Relaxed structures from a DFT study of interstitial N at the coincidence interface of tetragonal MoSi2(110) with Si-terminated 3C-SiC(111)

They can include metastable forms and reference structures, such as a clean host or a free molecule. Learned potentials proposed many of the starting structures, and made any amorphous part.

A periodic cell (C36Mo24NSi84), relaxed in r2SCAN with the first 30 atoms held:
145
Lattice="9.0347 0 0 4.4959 7.8367 0 -0.4958 0.0552 24.0466" pbc="T T T"
Si 1.462 2.623 20.817
Si 4.448 2.596 20.824
Si 2.939 5.212 20.77
Si 4.48 7.847 20.835
Si 7.48 7.832 20.814
Si 10.461 7.825 20.773
Si 7.458 2.603 20.939
Si 5.952 5.205 20.933
Si 8.965 5.215 20.911
C 11.989 6.964 21.324
C 2.941 1.724 21.387
C 5.919 1.68 21.503
C 4.384 4.33 21.497
C 7.455 4.339 21.492
C 10.521 4.354 21.494
C 8.992 6.992 21.493
C 9.02 1.738 21.565
C 5.98 6.989 21.563
Si 11.907 6.914 23.203
Si 2.877 1.684 23.277
Si 9.576 2.962 23.502
Mo 2.838 4.301 23.549
Si 7.32 6.858 23.499
Mo 5.127 0.347 23.55
Mo 0.604 0.367 23.583
Si 7.329 1.659 23.645
Si 5.136 2.99 23.623
Si 5.071 5.556 23.643
Mo 7.377 4.29 23.733
Si 9.638 5.598 23.667
Si 2.165 0.988 1.7
Si 2.192 3.609 1.725
Si 4.441 7.538 1.698
Si 8.943 7.547 1.723
Si 6.679 0.968 1.762
Mo 4.426 2.3 1.77
Mo 8.954 2.303 1.804
Si 6.693 3.615 1.817
Si 4.392 4.92 1.759
Si 8.945 4.918 1.818
Mo 6.684 6.221 1.802
Mo 11.204 6.228 1.802
Mo 1.011 0.378 4.025
Mo 5.525 0.379 4.027
Si 3.273 1.688 3.997
Si 7.793 1.689 4.008
Si 5.502 2.981 4.013
Si 10.033 2.985 4.015
Mo 3.261 4.294 4.025
Si 5.526 5.613 4.013
Si 10.053 5.616 4.013
Si 7.759 6.906 4.017
Si 12.28 6.905 4.021
Mo 7.777 4.297 4.053
Si 2.086 1.055 6.263
Si 6.605 1.055 6.271
Mo 4.351 2.373 6.264
Mo 8.874 2.36 6.272
Si 2.103 3.685 6.269
Si 6.62 3.687 6.286
Si 4.341 4.979 6.27
Si 8.854 4.982 6.288
Mo 6.596 6.303 6.282
Mo 11.125 6.285 6.277
Si 4.349 7.599 6.271
Si 8.868 7.598 6.272
Mo 5.452 0.444 8.501
Si 3.189 1.744 8.491
Si 7.703 1.752 8.523
Si 9.921 3.043 8.497
Si 5.442 3.059 8.525
Mo 3.174 4.352 8.52
Mo 7.689 4.376 8.51
Mo 0.929 0.429 8.555
Si 5.454 5.667 8.554
Si 9.96 5.694 8.566
Si 7.693 6.947 8.56
Si 12.205 6.972 8.57
Mo 4.295 2.415 10.65
Si 10.851 3.915 10.574
Si 2.186 0.941 10.656
Si 6.529 1.158 10.732
Mo 8.708 2.457 10.676
Mo 11.095 6.363 10.747
Si 6.546 3.691 10.786
Si 4.287 5.01 10.78
Mo 6.561 6.332 10.816
Si 8.867 7.666 10.811
Si 4.279 7.681 10.905
Si 8.771 5.06 11.026
N 1.893 2.436 11.59
Si 4.611 2.513 13.177
Si 7.659 2.567 13.205
Si 3.026 5.197 13.21
Si 6.104 5.194 13.246
Si 10.582 7.698 13.201
Si 9.045 5.123 13.324
Si 7.526 7.688 13.28
Si 4.582 7.78 13.335
Si 1.643 2.518 13.361
C 6.129 1.646 13.825
C 4.562 4.291 13.828
C 3.117 1.619 13.915
C 9.146 1.688 13.935
C 10.596 4.27 13.896
C 9.065 6.876 13.915
C 12.101 6.909 13.929
C 7.552 4.269 13.966
C 6.04 6.894 14.015
Si 3.064 1.664 15.789
Si 6.072 1.68 15.75
Si 9.082 1.698 15.824
Si 4.541 4.304 15.757
Si 7.537 4.293 15.819
Si 10.561 4.294 15.794
Si 9.038 6.905 15.801
Si 12.07 6.917 15.817
Si 6.034 6.909 15.864
C 4.563 0.813 16.416
C 7.568 0.826 16.432
C 3.036 3.419 16.398
C 6.03 3.42 16.43
C 10.548 6.038 16.414
C 1.548 0.826 16.455
C 9.048 3.439 16.457
C 4.524 6.032 16.452
C 7.54 6.031 16.472
Si 1.509 0.843 18.321
Si 4.518 0.834 18.294
Si 7.529 0.841 18.319
Si 2.999 3.445 18.288
Si 6.006 3.445 18.338
Si 9.007 3.454 18.348
Si 4.496 6.057 18.328
Si 10.51 6.055 18.301
Si 7.505 6.044 18.355
C 1.482 2.589 18.943
C 4.496 2.576 18.942
C 2.979 5.184 18.905
C 7.503 7.795 18.944
C 10.509 7.801 18.905
C 7.505 2.565 19.005
C 5.98 5.192 19.005
C 9.017 5.196 18.998
C 4.504 7.813 18.951

A periodic cell (C36Mo24NSi84), relaxed in r2SCAN with the first 30 atoms held:
145
Lattice="9.0347 0 0 4.4959 7.8367 0 -0.4958 0.0552 24.0466" pbc="T T T"
Si 1.462 2.623 20.817
Si 4.448 2.596 20.824
Si 2.939 5.212 20.77
Si 4.48 7.847 20.835
Si 7.48 7.832 20.814
Si 10.461 7.825 20.773
Si 7.458 2.603 20.939
Si 5.952 5.205 20.933
Si 8.965 5.215 20.911
C 11.989 6.964 21.324
C 2.941 1.724 21.387
C 5.919 1.68 21.503
C 4.384 4.33 21.497
C 7.455 4.339 21.492
C 10.521 4.354 21.494
C 8.992 6.992 21.493
C 9.02 1.738 21.565
C 5.98 6.989 21.563
Si 11.907 6.914 23.203
Si 2.877 1.684 23.277
Si 9.576 2.962 23.502
Mo 2.838 4.301 23.549
Si 7.32 6.858 23.499
Mo 5.127 0.347 23.55
Mo 0.604 0.367 23.583
Si 7.329 1.659 23.645
Si 5.136 2.99 23.623
Si 5.071 5.556 23.643
Mo 7.377 4.29 23.733
Si 9.638 5.598 23.667
Si 2.198 0.981 1.694
Si 2.225 3.601 1.724
Si 4.473 7.531 1.7
Si 8.977 7.539 1.722
Si 6.714 0.961 1.759
Mo 4.461 2.293 1.766
Mo 8.989 2.297 1.797
Si 6.727 3.606 1.818
Si 4.426 4.912 1.757
Si 8.98 4.911 1.813
Mo 6.718 6.215 1.796
Mo 11.241 6.221 1.792
Mo 1.077 0.365 4.017
Mo 5.593 0.365 4.017
Si 3.336 1.674 3.993
Si 7.862 1.676 4.009
Si 5.567 2.968 4.003
Si 10.098 2.972 4.011
Mo 3.326 4.281 4.017
Mo 7.844 4.285 4.041
Si 5.59 5.599 4.009
Si 10.118 5.602 4.005
Si 7.826 6.893 4.008
Si 12.349 6.893 4.012
Mo 4.448 2.352 6.245
Si 2.177 1.038 6.263
Si 6.708 1.043 6.255
Mo 8.97 2.351 6.266
Si 2.193 3.663 6.263
Si 6.72 3.668 6.272
Si 4.436 4.963 6.26
Si 8.955 4.964 6.28
Mo 6.696 6.275 6.265
Mo 11.219 6.269 6.26
Si 4.444 7.585 6.274
Si 8.96 7.579 6.258
Mo 1.041 0.418 8.535
Mo 5.574 0.428 8.457
Si 3.297 1.722 8.477
Si 7.844 1.741 8.535
Si 5.578 3.039 8.478
Si 10.065 3.048 8.544
Mo 3.303 4.342 8.477
Mo 7.834 4.35 8.519
Si 5.561 5.665 8.536
Si 10.085 5.656 8.546
Si 7.8 6.945 8.537
Si 12.332 6.942 8.55
Mo 4.474 2.353 10.562
Si 6.675 1.119 10.728
Mo 11.095 6.458 10.679
Si 8.916 7.678 10.732
Si 2.193 1.055 10.768
Mo 8.998 2.446 10.794
Si 2.27 3.619 10.783
Si 6.715 3.654 10.767
Si 4.518 4.885 10.767
Mo 6.645 6.292 10.779
Si 8.889 5.078 10.904
Si 4.409 7.701 10.954
N 2.994 5.023 11.765
Si 4.486 2.514 13.121
Si 1.371 2.533 13.232
Si 7.56 2.559 13.244
Si 7.398 7.702 13.212
Si 10.509 7.707 13.211
Si 6.013 5.208 13.251
Si 8.993 5.161 13.3
Si 4.443 7.757 13.371
Si 2.988 5.108 13.481
C 2.937 1.659 13.795
C 6.018 1.652 13.817
C 4.531 4.245 13.927
C 7.491 4.289 13.933
C 8.959 6.914 13.879
C 8.981 1.652 14.01
C 10.471 4.264 13.959
C 5.939 6.902 14.005
C 11.985 6.868 13.984
Si 2.953 1.684 15.722
Si 5.998 1.681 15.748
Si 4.503 4.279 15.805
Si 7.48 4.296 15.815
Si 10.468 4.284 15.83
Si 8.962 6.918 15.779
Si 8.987 1.685 15.861
Si 5.959 6.913 15.856
Si 11.984 6.908 15.855
C 4.468 0.832 16.375
C 2.965 3.418 16.401
C 10.458 6.038 16.433
C 1.476 0.827 16.452
C 7.479 0.816 16.462
C 5.993 3.411 16.456
C 8.971 3.43 16.485
C 4.461 6.026 16.465
C 7.473 6.036 16.459
Si 1.471 0.844 18.317
Si 4.467 0.842 18.275
Si 7.481 0.837 18.335
Si 2.958 3.442 18.289
Si 7.466 6.046 18.349
Si 4.459 6.056 18.335
Si 10.46 6.056 18.31
Si 5.979 3.442 18.351
Si 8.962 3.451 18.365
C 1.446 2.588 18.948
C 4.462 2.577 18.939
C 2.941 5.185 18.906
C 7.467 7.796 18.94
C 10.459 7.804 18.906
C 7.471 2.559 19.023
C 5.949 5.192 19.009
C 8.976 5.195 19.005
C 4.469 7.813 18.953

A periodic cell (C36Mo24NSi84), relaxed in r2SCAN with the first 30 atoms held:
145
Lattice="9.0347 0 0 4.4959 7.8367 0 -0.4958 0.0552 24.0466" pbc="T T T"
Si 1.462 2.623 20.817
Si 4.448 2.596 20.824
Si 2.939 5.212 20.77
Si 4.48 7.847 20.835
Si 7.48 7.832 20.814
Si 10.461 7.825 20.773
Si 7.458 2.603 20.939
Si 5.952 5.205 20.933
Si 8.965 5.215 20.911
C 11.989 6.964 21.324
C 2.941 1.724 21.387
C 5.919 1.68 21.503
C 4.384 4.33 21.497
C 7.455 4.339 21.492
C 10.521 4.354 21.494
C 8.992 6.992 21.493
C 9.02 1.738 21.565
C 5.98 6.989 21.563
Si 11.907 6.914 23.203
Si 2.877 1.684 23.277
Si 9.576 2.962 23.502
Mo 2.838 4.301 23.549
Si 7.32 6.858 23.499
Mo 5.127 0.347 23.55
Mo 0.604 0.367 23.583
Si 7.329 1.659 23.645
Si 5.136 2.99 23.623
Si 5.071 5.556 23.643
Mo 7.377 4.29 23.733
Si 9.638 5.598 23.667
Si 2.206 0.99 1.693
Si 2.233 3.61 1.729
Si 4.482 7.54 1.704
Si 8.986 7.548 1.725
Si 6.724 0.97 1.762
Mo 4.471 2.303 1.772
Mo 8.998 2.306 1.804
Si 6.737 3.616 1.821
Si 4.434 4.92 1.76
Si 8.987 4.919 1.815
Mo 6.728 6.224 1.801
Mo 11.25 6.23 1.797
Mo 1.094 0.382 4.029
Mo 5.612 0.384 4.024
Si 3.356 1.692 3.999
Si 7.88 1.694 4.016
Si 5.586 2.986 4.008
Si 10.115 2.989 4.015
Mo 3.342 4.298 4.027
Si 5.605 5.615 4.011
Si 10.136 5.619 4.015
Si 7.843 6.91 4.006
Si 12.364 6.91 4.018
Mo 7.862 4.302 4.054
Si 2.207 1.058 6.256
Si 6.734 1.067 6.266
Mo 4.472 2.381 6.254
Mo 8.992 2.382 6.286
Si 2.226 3.69 6.278
Si 6.74 3.696 6.289
Si 4.46 4.987 6.276
Si 8.982 4.988 6.295
Mo 6.727 6.295 6.273
Mo 11.247 6.288 6.271
Si 4.468 7.606 6.282
Si 8.994 7.605 6.259
Mo 5.62 0.443 8.469
Mo 1.064 0.463 8.523
Si 3.333 1.743 8.466
Si 7.862 1.762 8.549
Si 5.597 3.068 8.514
Mo 3.367 4.388 8.537
Si 5.609 5.713 8.519
Si 7.873 6.986 8.496
Si 10.09 3.062 8.553
Mo 7.864 4.38 8.569
Si 10.14 5.688 8.585
Si 12.366 6.977 8.584
Mo 4.426 2.387 10.574
Si 6.687 1.071 10.742
Si 2.155 3.671 10.745
Mo 6.801 6.55 10.67
Si 8.976 7.709 10.738
Si 2.201 1.162 10.762
Mo 8.954 2.461 10.794
Si 6.697 3.557 10.786
Mo 11.257 6.331 10.759
Si 4.276 4.879 10.93
Si 9.006 5.103 10.914
Si 4.446 7.742 10.966
N 5.96 4.954 11.677
Si 4.431 2.483 13.128
Si 1.346 2.504 13.215
Si 7.388 7.664 13.186
Si 10.484 7.687 13.201
Si 7.547 2.513 13.259
Si 8.935 5.133 13.288
Si 2.903 5.159 13.257
Si 5.933 5.075 13.43
Si 4.452 7.726 13.37
C 2.9 1.615 13.797
C 5.982 1.636 13.813
C 4.398 4.22 13.919
C 10.447 4.249 13.896
C 8.945 6.883 13.881
C 8.974 1.616 14.016
C 7.466 4.241 13.967
C 5.933 6.823 13.98
C 11.972 6.871 13.966
Si 2.928 1.655 15.719
Si 5.971 1.665 15.746
Si 4.421 4.261 15.803
Si 7.463 4.27 15.838
Si 10.456 4.27 15.791
Si 5.946 6.879 15.848
Si 8.949 6.896 15.774
Si 11.968 6.892 15.838
Si 8.972 1.66 15.861
C 1.456 0.793 16.445
C 4.447 0.811 16.373
C 2.921 3.386 16.409
C 5.948 3.404 16.438
C 10.447 6.017 16.42
C 7.457 0.802 16.457
C 8.961 3.41 16.476
C 4.437 6.008 16.458
C 7.461 6.016 16.463
Si 1.458 0.826 18.315
Si 4.454 0.829 18.273
Si 7.467 0.827 18.33
Si 2.935 3.427 18.291
Si 5.957 3.433 18.343
Si 4.444 6.046 18.331
Si 10.452 6.043 18.302
Si 8.954 3.44 18.36
Si 7.456 6.035 18.352
C 1.431 2.571 18.949
C 4.446 2.567 18.937
C 2.929 5.173 18.905
C 7.456 7.785 18.941
C 10.448 7.792 18.903
C 7.457 2.553 19.014
C 5.936 5.183 19.006
C 8.968 5.184 19.002
C 4.455 7.803 18.951

A slab (C36Mo24NSi84, net moment 1.8 μB), relaxed in r2SCAN with the first 30 atoms held:
145
Lattice="9.0347 0 0 4.4959 7.8367 0 0 0 34.61" pbc="T T F"
Si 11.976 5.209 14.015
Si 10.463 7.821 14.015
Si 9.02 0.008 14.079
Si 4.449 2.593 14.068
Si 10.499 2.619 14.06
Si 7.482 7.828 14.06
Si 7.46 2.6 14.18
Si 5.953 5.201 14.18
Si 8.967 5.21 14.155
C 2.943 1.721 14.632
C 11.991 6.961 14.568
C 5.921 1.676 14.744
C 4.386 4.327 14.744
C 7.457 4.336 14.736
C 10.523 4.35 14.737
C 8.995 6.988 14.737
C 9.022 1.736 14.808
C 5.981 6.987 14.808
Si 11.908 6.913 16.448
Si 2.877 1.683 16.521
Si 9.576 2.962 16.745
Si 7.32 6.857 16.745
Mo 5.128 0.347 16.794
Mo 0.604 0.366 16.828
Mo 2.838 4.3 16.794
Si 7.329 1.659 16.888
Si 5.136 2.991 16.867
Si 5.072 5.556 16.888
Si 9.637 5.598 16.912
Mo 7.377 4.289 16.978
N 7.462 6.079 5.428
Si 4.503 2.584 6.407
Si 10.454 2.582 6.415
Si 11.988 5.25 6.432
Si 6.164 5.331 6.519
Si 8.765 5.332 6.514
Si 7.46 7.589 6.507
Si 7.469 2.618 6.572
Si 10.458 7.828 6.576
Si 13.502 7.82 6.56
C 2.961 1.652 6.913
C 4.527 4.381 6.936
C 10.411 4.38 6.919
C 8.983 1.735 7.135
C 11.979 6.956 7.133
C 5.966 1.737 7.157
C 7.468 4.299 7.285
C 5.918 6.978 7.279
C 9.004 6.978 7.276
Si 2.959 1.701 8.919
Si 4.487 4.357 8.945
Si 10.449 4.353 8.938
Si 5.966 1.738 9.049
Si 8.986 1.737 9.037
Si 11.979 6.951 9.036
Si 7.466 4.332 9.115
Si 5.949 6.96 9.108
Si 8.97 6.958 9.106
C 2.951 3.467 9.51
C 1.468 0.879 9.659
C 4.449 0.876 9.659
C 7.481 0.861 9.664
C 5.949 3.475 9.695
C 8.988 3.473 9.684
C 4.445 6.07 9.67
C 7.46 6.078 9.732
C 10.478 6.064 9.655
Si 1.467 0.872 11.546
Si 4.455 0.867 11.541
Si 2.951 3.469 11.482
Si 10.47 6.067 11.542
Si 7.483 0.86 11.558
Si 5.958 3.476 11.595
Si 8.972 3.475 11.585
Si 4.451 6.077 11.561
Si 7.457 6.069 11.612
C 11.978 5.196 12.133
C 10.461 7.82 12.133
C 4.447 2.604 12.171
C 7.468 2.585 12.236
C 10.486 2.61 12.169
C 8.978 5.213 12.236
C 7.456 7.819 12.186
C 13.501 7.833 12.177
C 5.938 5.216 12.253
Si 1.71 1.007 18.998
Si 10.774 3.626 19.027
Si 8.492 7.565 19.027
Si 13.022 7.559 19.003
Si 6.228 0.985 19.063
Mo 3.975 2.319 19.075
Mo 8.5 2.322 19.105
Si 6.241 3.631 19.12
Si 3.939 4.936 19.062
Si 8.491 4.934 19.117
Mo 6.23 6.242 19.104
Mo 10.752 6.244 19.103
Mo 0.6 0.364 21.341
Mo 5.114 0.365 21.341
Si 2.861 1.673 21.312
Si 7.384 1.674 21.323
Si 5.088 2.963 21.323
Si 9.62 2.968 21.325
Mo 2.847 4.279 21.341
Si 5.112 5.596 21.323
Si 9.64 5.6 21.319
Si 7.347 6.891 21.325
Si 11.87 6.891 21.328
Mo 7.364 4.282 21.362
Si 1.719 1.012 23.586
Si 6.237 1.012 23.588
Mo 3.98 2.322 23.599
Mo 8.5 2.323 23.599
Si 6.241 3.631 23.596
Si 10.762 3.632 23.59
Si 3.968 4.931 23.588
Si 8.488 4.933 23.596
Mo 6.23 6.241 23.599
Mo 10.749 6.242 23.599
Si 8.492 7.552 23.59
Si 13.012 7.553 23.59
Mo 0.6 0.364 25.843
Mo 5.117 0.363 25.842
Mo 2.847 4.282 25.842
Mo 7.365 4.282 25.843
Si 2.87 1.679 25.874
Si 7.388 1.679 25.875
Si 5.092 2.966 25.875
Si 9.611 2.966 25.874
Si 5.119 5.597 25.875
Si 9.637 5.598 25.876
Si 7.341 6.885 25.874
Si 11.86 6.885 25.874
Mo 3.982 2.322 28.035
Mo 8.499 2.322 28.035
Mo 6.23 6.241 28.035
Mo 10.748 6.241 28.035
Si 1.699 1 28.109
Si 6.217 1 28.109
Si 6.264 3.644 28.108
Si 10.782 3.645 28.108
Si 3.947 4.919 28.108
Si 8.465 4.919 28.109
Si 8.513 7.563 28.108
Si 13.03 7.563 28.108

A slab (C36Mo24NSi84, net moment 8.6 μB), relaxed in r2SCAN with the first 30 atoms held:
145
Lattice="9.0347 0 0 4.4959 7.8367 0 0 0 34.61" pbc="T T F"
Si 11.976 5.209 14.015
Si 10.463 7.821 14.015
Si 9.02 0.008 14.079
Si 4.449 2.593 14.068
Si 10.499 2.619 14.06
Si 7.482 7.828 14.06
Si 7.46 2.6 14.18
Si 5.953 5.201 14.18
Si 8.967 5.21 14.155
C 2.943 1.721 14.632
C 11.991 6.961 14.568
C 5.921 1.676 14.744
C 4.386 4.327 14.744
C 7.457 4.336 14.736
C 10.523 4.35 14.737
C 8.995 6.988 14.737
C 9.022 1.736 14.808
C 5.981 6.987 14.808
Si 11.908 6.913 16.448
Si 2.877 1.683 16.521
Si 9.576 2.962 16.745
Si 7.32 6.857 16.745
Mo 5.128 0.347 16.794
Mo 0.604 0.366 16.828
Mo 2.838 4.3 16.794
Si 7.329 1.659 16.888
Si 5.136 2.991 16.867
Si 5.072 5.556 16.888
Si 9.637 5.598 16.912
Mo 7.377 4.289 16.978
Si 4.469 2.605 6.505
Si 7.476 2.604 6.509
Si 10.484 2.603 6.497
Si 5.964 5.213 6.509
Si 8.971 5.212 6.506
Si 11.987 5.212 6.515
Si 7.46 7.823 6.497
Si 10.472 7.828 6.515
Si 13.486 7.827 6.512
C 2.959 1.73 7.111
C 5.972 1.733 7.138
C 8.983 1.733 7.132
C 4.461 4.343 7.138
C 7.469 4.342 7.14
C 10.478 4.34 7.128
C 5.959 6.954 7.132
C 8.965 6.954 7.128
C 11.98 6.955 7.132
Si 2.959 1.73 9.01
Si 5.973 1.734 9.038
Si 8.982 1.734 9.032
Si 4.462 4.342 9.038
Si 7.467 4.341 9.039
Si 10.474 4.338 9.028
Si 5.959 6.953 9.032
Si 8.961 6.951 9.028
Si 11.979 6.955 9.033
C 4.46 0.86 9.647
C 2.951 3.466 9.647
C 10.469 6.08 9.649
C 1.459 0.862 9.651
C 7.482 0.861 9.663
C 5.968 3.473 9.685
C 8.97 3.472 9.678
C 4.455 6.086 9.663
C 7.46 6.077 9.678
Si 1.461 0.863 11.542
Si 4.463 0.858 11.535
Si 2.951 3.469 11.535
Si 10.466 6.078 11.539
Si 7.483 0.861 11.558
Si 5.969 3.474 11.591
Si 8.961 3.473 11.582
Si 4.456 6.087 11.558
Si 7.458 6.069 11.582
C 11.978 5.209 12.14
C 10.464 7.822 12.14
C 4.457 2.598 12.178
C 7.468 2.582 12.242
C 10.475 2.604 12.176
C 5.942 5.217 12.242
C 8.975 5.215 12.226
C 7.457 7.815 12.176
C 13.499 7.835 12.183
Si 1.71 1.007 18.998
Si 10.774 3.627 19.028
Si 8.493 7.566 19.028
Si 13.023 7.559 19.004
Si 6.228 0.986 19.063
Mo 3.976 2.32 19.076
Mo 8.501 2.323 19.104
Si 6.241 3.632 19.12
Si 3.94 4.936 19.063
Si 8.491 4.935 19.117
Mo 6.231 6.243 19.105
Mo 10.753 6.244 19.102
Mo 0.601 0.365 21.341
Mo 5.114 0.366 21.341
Si 2.861 1.673 21.312
Si 7.384 1.675 21.322
Si 5.088 2.964 21.324
Si 9.619 2.969 21.325
Mo 2.848 4.28 21.343
Si 5.114 5.598 21.324
Si 9.641 5.601 21.319
Si 7.349 6.894 21.325
Si 11.871 6.893 21.327
Mo 7.365 4.283 21.363
Si 1.718 1.013 23.591
Si 6.235 1.012 23.588
Mo 3.981 2.319 23.601
Mo 8.5 2.321 23.599
Si 6.241 3.632 23.596
Si 10.763 3.633 23.586
Si 3.97 4.932 23.588
Si 8.488 4.935 23.592
Mo 6.231 6.247 23.602
Mo 10.751 6.247 23.598
Si 8.494 7.553 23.596
Si 13.015 7.556 23.59
Mo 2.854 4.282 25.831
Mo 7.359 4.285 25.832
Mo 0.604 0.375 25.861
Mo 5.114 0.355 25.861
Si 2.865 1.686 25.877
Si 7.376 1.678 25.87
Si 5.096 2.965 25.873
Si 9.606 2.978 25.863
Si 5.117 5.601 25.872
Si 9.644 5.589 25.864
Si 7.348 6.88 25.878
Si 11.873 6.89 25.87
Mo 3.954 2.309 28.039
Mo 8.449 2.349 28.019
Mo 10.799 6.217 28.019
Mo 6.258 6.257 28.039
Si 1.536 1.149 28.138
Si 6.21 3.678 28.08
Si 10.766 3.669 28.109
Si 4.003 4.888 28.08
Si 8.483 4.897 28.11
Si 8.677 7.417 28.137
Si 6.249 0.979 28.155
Si 12.999 7.587 28.154
N 2.859 0.365 28.938

A slab (C36Mo24NSi84, net moment 1.9 μB), relaxed in r2SCAN with the first 30 atoms held:
145
Lattice="9.0347 0 0 4.4959 7.8367 0 0 0 34.61" pbc="T T F"
Si 11.976 5.209 14.015
Si 10.463 7.821 14.015
Si 9.02 0.008 14.079
Si 4.449 2.593 14.068
Si 10.499 2.619 14.06
Si 7.482 7.828 14.06
Si 7.46 2.6 14.18
Si 5.953 5.201 14.18
Si 8.967 5.21 14.155
C 2.943 1.721 14.632
C 11.991 6.961 14.568
C 5.921 1.676 14.744
C 4.386 4.327 14.744
C 7.457 4.336 14.736
C 10.523 4.35 14.737
C 8.995 6.988 14.737
C 9.022 1.736 14.808
C 5.981 6.987 14.808
Si 11.908 6.913 16.448
Si 2.877 1.683 16.521
Si 9.576 2.962 16.745
Si 7.32 6.857 16.745
Mo 5.128 0.347 16.794
Mo 0.604 0.366 16.828
Mo 2.838 4.3 16.794
Si 7.329 1.659 16.888
Si 5.136 2.991 16.867
Si 5.072 5.556 16.888
Si 9.637 5.598 16.912
Mo 7.377 4.289 16.978
N 4.476 0.858 5.426
Si 8.986 0.026 6.412
Si 5.994 5.195 6.42
Si 11.953 5.195 6.424
Si 3.165 0.106 6.506
Si 5.772 0.107 6.519
Si 4.466 2.365 6.509
Si 7.46 2.599 6.57
Si 10.492 2.599 6.556
Si 8.966 5.226 6.569
C 4.459 4.263 6.929
C 6.023 6.992 6.928
C 11.91 6.993 6.932
C 8.979 1.729 7.132
C 10.477 4.344 7.138
C 7.462 4.344 7.152
C 2.913 1.755 7.257
C 6.008 1.756 7.284
C 8.96 6.908 7.275
Si 4.46 4.313 8.945
Si 5.982 6.966 8.937
Si 11.952 6.968 8.937
Si 8.98 1.727 9.035
Si 7.461 4.344 9.049
Si 10.477 4.342 9.037
Si 2.947 1.735 9.085
Si 5.979 1.738 9.114
Si 8.959 6.941 9.105
C 4.453 6.084 9.523
C 1.448 0.844 9.657
C 7.489 0.843 9.669
C 4.457 0.86 9.7
C 2.959 3.482 9.654
C 5.956 3.488 9.693
C 8.968 3.47 9.678
C 7.439 6.078 9.687
C 10.485 6.081 9.658
Si 1.456 0.851 11.544
Si 2.958 3.478 11.538
Si 4.456 6.087 11.505
Si 10.477 6.08 11.542
Si 7.487 0.849 11.56
Si 4.462 0.858 11.565
Si 5.962 3.482 11.594
Si 8.961 3.473 11.582
Si 7.447 6.07 11.586
C 11.989 5.215 12.132
C 10.467 7.821 12.148
C 4.457 2.602 12.187
C 7.466 2.58 12.235
C 10.478 2.602 12.169
C 5.932 5.223 12.234
C 8.975 5.217 12.22
C 7.453 7.813 12.185
C 13.498 7.822 12.175
Si 1.71 1.007 18.997
Si 10.774 3.626 19.027
Si 8.492 7.565 19.027
Si 13.022 7.559 19.003
Si 6.228 0.985 19.063
Mo 3.976 2.319 19.076
Mo 8.501 2.322 19.105
Si 6.242 3.631 19.12
Si 3.94 4.936 19.063
Si 8.491 4.934 19.117
Mo 6.23 6.242 19.104
Mo 10.752 6.244 19.103
Mo 0.6 0.364 21.341
Mo 5.114 0.365 21.341
Si 2.861 1.673 21.312
Si 7.384 1.674 21.323
Si 5.088 2.963 21.323
Si 9.62 2.968 21.325
Mo 2.848 4.279 21.341
Si 5.112 5.597 21.323
Si 9.64 5.6 21.319
Si 7.348 6.891 21.325
Si 11.87 6.891 21.328
Mo 7.365 4.282 21.362
Si 1.719 1.012 23.586
Si 6.237 1.012 23.588
Mo 3.98 2.322 23.599
Mo 8.5 2.323 23.599
Si 6.242 3.631 23.596
Si 10.762 3.633 23.59
Si 3.968 4.931 23.588
Si 8.489 4.933 23.596
Mo 6.23 6.241 23.599
Mo 10.75 6.242 23.599
Si 8.492 7.552 23.59
Si 13.012 7.553 23.59
Mo 0.6 0.364 25.843
Mo 5.117 0.363 25.842
Mo 2.848 4.282 25.842
Mo 7.365 4.282 25.843
Si 2.87 1.679 25.874
Si 7.388 1.679 25.875
Si 5.092 2.966 25.875
Si 9.611 2.966 25.874
Si 5.119 5.598 25.875
Si 9.637 5.598 25.876
Si 7.341 6.885 25.874
Si 11.86 6.885 25.874
Mo 3.982 2.322 28.034
Mo 8.5 2.323 28.035
Mo 6.23 6.241 28.035
Mo 10.748 6.241 28.035
Si 1.7 1.001 28.109
Si 6.217 1 28.108
Si 6.265 3.644 28.108
Si 10.782 3.645 28.108
Si 3.947 4.919 28.108
Si 8.465 4.919 28.109
Si 8.513 7.563 28.108
Si 13.03 7.563 28.108
